Relaxed structures: Pnma HfSi(210) on Pm-3m LuMg(100)

1 cell of HfSi(210) on 4 of LuMg(100), with [001] along [011]; the film is strained by +3.1% and +0.5% in the plane and −0.3% along its normal. The learned potential PET-MAD placed the film on the substrate, for up to three pairs of terminations. DFT then relaxed up to 6 Å on each side of the interface, with the rest of the substrate held and the rest of the film rigid, and the same atoms of each slab alone.

The interface (20 Hf, 16 Lu, 16 Mg and 20 Si atoms), relaxed in r2SCAN+rVV10:
72
Lattice="3.7097 3.7097 0 -7.4193 7.4193 0 0 0 40.32" pbc="T T F"
Mg -1.854 5.561 7.12
Mg 1.855 5.561 7.12
Mg -5.564 9.27 7.12
Mg -1.854 9.27 7.12
Lu -3.708 3.709 9.02
Lu 0.001 3.709 9.02
Lu -7.418 7.418 9.02
Lu -3.708 7.418 9.02
Mg -1.853 1.853 10.87
Mg -5.563 5.562 10.87
Mg -1.853 5.562 10.87
Mg -5.563 9.272 10.87
Lu 0 0 12.685
Lu -3.71 3.71 12.685
Lu 0 3.71 12.685
Lu -3.71 7.419 12.685
Mg -1.855 1.855 14.54
Mg 1.855 1.855 14.54
Mg -5.564 5.564 14.54
Mg -1.855 5.564 14.54
Lu 0.022 3.728 16.354
Lu -3.647 3.753 16.412
Lu -3.729 7.397 16.354
Lu -3.754 11.066 16.411
Mg 1.752 1.751 18.226
Mg -1.805 1.864 18.191
Mg -1.753 5.664 18.224
Mg -1.865 9.223 18.189
Lu 0.062 3.746 19.921
Lu -3.745 7.354 19.918
Lu -3.499 3.854 20.299
Lu -3.852 10.908 20.297
Si -1.036 3.764 22.34
Si -3.778 8.442 22.341
Hf 1.026 1.862 22.498
Hf -1.873 6.378 22.497
Hf 1.312 5.127 22.885
Hf -5.141 6.093 22.88
Si -3.321 4.04 23.087
Si -4.054 10.727 23.086
Si 1.565 2.986 24.815
Si -3 5.841 24.813
Hf -1.094 3.833 24.992
Hf -3.846 8.498 24.992
Hf 0.222 0.722 25.494
Hf -0.737 7.185 25.494
Si 1.276 5.282 25.613
Si -5.297 6.127 25.611
Si -0.468 4.989 27.332
Si -4.986 7.856 27.335
Hf 1.548 3.07 27.495
Hf -3.086 5.857 27.495
Hf -1.806 2.716 28.001
Hf -2.729 9.207 28.002
Si 0.094 0.715 28.161
Si -0.713 7.291 28.164
Si 0.436 2.431 29.833
Si -2.442 6.968 29.832
Hf -0.428 5.071 30.032
Hf -5.093 7.828 30.03
Hf 2.701 3.759 30.537
Hf -3.777 4.703 30.535
Si -1.843 2.718 30.665
Si -2.739 9.244 30.665
Hf 0.387 2.401 32.464
Hf -2.424 7.01 32.465
Si -1.575 4.384 32.595
Si -4.402 8.975 32.59
Hf 0.732 5.72 32.916
Hf -5.738 6.668 32.914
Si 2.732 3.891 33.306
Si -3.911 4.668 33.308

The strained slab of Pnma HfSi(210) alone (20 Hf and 20 Si atoms), relaxed in r2SCAN+rVV10:
40
Lattice="3.7097 3.7097 0 -7.4193 7.4193 0 0 0 25.6" pbc="T T F"
Si -0.851 3.787 7.241
Si -3.806 8.252 7.241
Hf 0.967 1.785 7.633
Hf -1.804 6.433 7.632
Si -3.206 4.061 7.936
Si -4.08 10.606 7.936
Hf 1.371 5.138 8.084
Hf -5.157 6.029 8.084
Si 1.659 2.936 9.874
Si -2.955 5.741 9.873
Hf -1.009 3.775 10.017
Hf -3.795 8.408 10.017
Hf 0.279 0.653 10.513
Hf -0.672 7.123 10.512
Si 1.352 5.232 10.715
Si -5.253 6.046 10.714
Si -0.408 4.924 12.385
Si -4.925 7.79 12.388
Hf 1.609 3.004 12.547
Hf -3.025 5.791 12.548
Hf -1.745 2.651 13.054
Hf -2.668 9.141 13.055
Si 0.154 0.65 13.214
Si -0.652 7.226 13.216
Si 0.496 2.365 14.886
Si -2.381 6.903 14.885
Hf -0.368 5.005 15.085
Hf -5.032 7.762 15.082
Hf 2.762 3.693 15.589
Hf -3.716 4.637 15.588
Si -1.782 2.653 15.718
Si -2.678 9.178 15.717
Hf 0.448 2.336 17.517
Hf -2.363 6.944 17.517
Si -1.514 4.318 17.648
Si -4.341 8.909 17.643
Hf 0.793 5.655 17.969
Hf -5.677 6.603 17.966
Si 2.793 3.825 18.358
Si -3.85 4.603 18.36

The interface (20 Hf, 16 Lu, 16 Mg and 20 Si atoms), relaxed in r2SCAN+rVV10:
72
Lattice="3.7097 3.7097 0 -7.4193 7.4193 0 0 0 40.32" pbc="T T F"
Lu 0.003 0.003 7.309
Lu -3.706 3.712 7.309
Lu 0.003 3.712 7.309
Lu -3.706 7.422 7.309
Mg -1.853 1.858 9.132
Mg 1.857 1.858 9.132
Mg -5.562 5.568 9.132
Mg -1.852 5.568 9.132
Lu -0.003 0.002 10.959
Lu -3.712 3.712 10.959
Lu -0.003 3.712 10.959
Lu -3.712 7.421 10.959
Mg -1.855 1.855 12.784
Mg 1.855 1.855 12.784
Mg -5.564 5.564 12.784
Mg -1.855 5.564 12.784
Lu 0 0 14.639
Lu -3.71 3.71 14.639
Lu 0 3.71 14.639
Lu -3.71 7.419 14.639
Mg -1.909 5.492 16.462
Mg 1.796 5.47 16.48
Mg -5.472 5.623 16.48
Mg -5.492 9.328 16.463
Lu -0.133 3.546 18.267
Lu -0.08 7.253 18.289
Lu -7.254 7.497 18.291
Lu -3.547 7.551 18.268
Mg 1.696 5.258 19.953
Mg -5.259 5.72 19.955
Mg -2.015 5.388 20.235
Mg -5.393 9.433 20.235
Si -2.075 3.033 22.018
Si -3.039 9.487 22.017
Hf -0.143 1.02 22.261
Hf -1.027 7.556 22.263
Hf 0.243 4.44 22.717
Hf -4.447 7.17 22.718
Si 2.1 2.402 22.859
Si -2.409 5.313 22.86
Si 2.418 4.151 24.579
Si -4.158 4.994 24.581
Hf -2.147 3.086 24.74
Hf -3.094 9.559 24.74
Hf 0.961 1.79 25.256
Hf -1.795 6.451 25.256
Si 0.111 4.433 25.392
Si -4.442 7.3 25.393
Si 0.42 6.167 27.098
Si -6.192 7.01 27.095
Hf 2.32 4.168 27.258
Hf -4.175 5.09 27.257
Hf -1.033 3.808 27.765
Hf -3.82 8.447 27.764
Si 0.983 1.893 27.927
Si -1.92 6.445 27.924
Si -0.746 1.569 29.594
Si -1.578 8.161 29.596
Hf 0.313 6.139 29.792
Hf -6.152 7.091 29.795
Hf 1.629 3.013 30.298
Hf -3.022 5.779 30.299
Si -1.043 3.845 30.427
Si -3.856 8.448 30.428
Hf -0.727 1.611 32.227
Hf -1.627 8.131 32.227
Si -2.706 3.576 32.353
Si -3.588 10.114 32.358
Hf -0.332 4.979 32.676
Hf -4.991 7.741 32.679
Si 1.495 2.979 33.07
Si -2.991 5.911 33.068
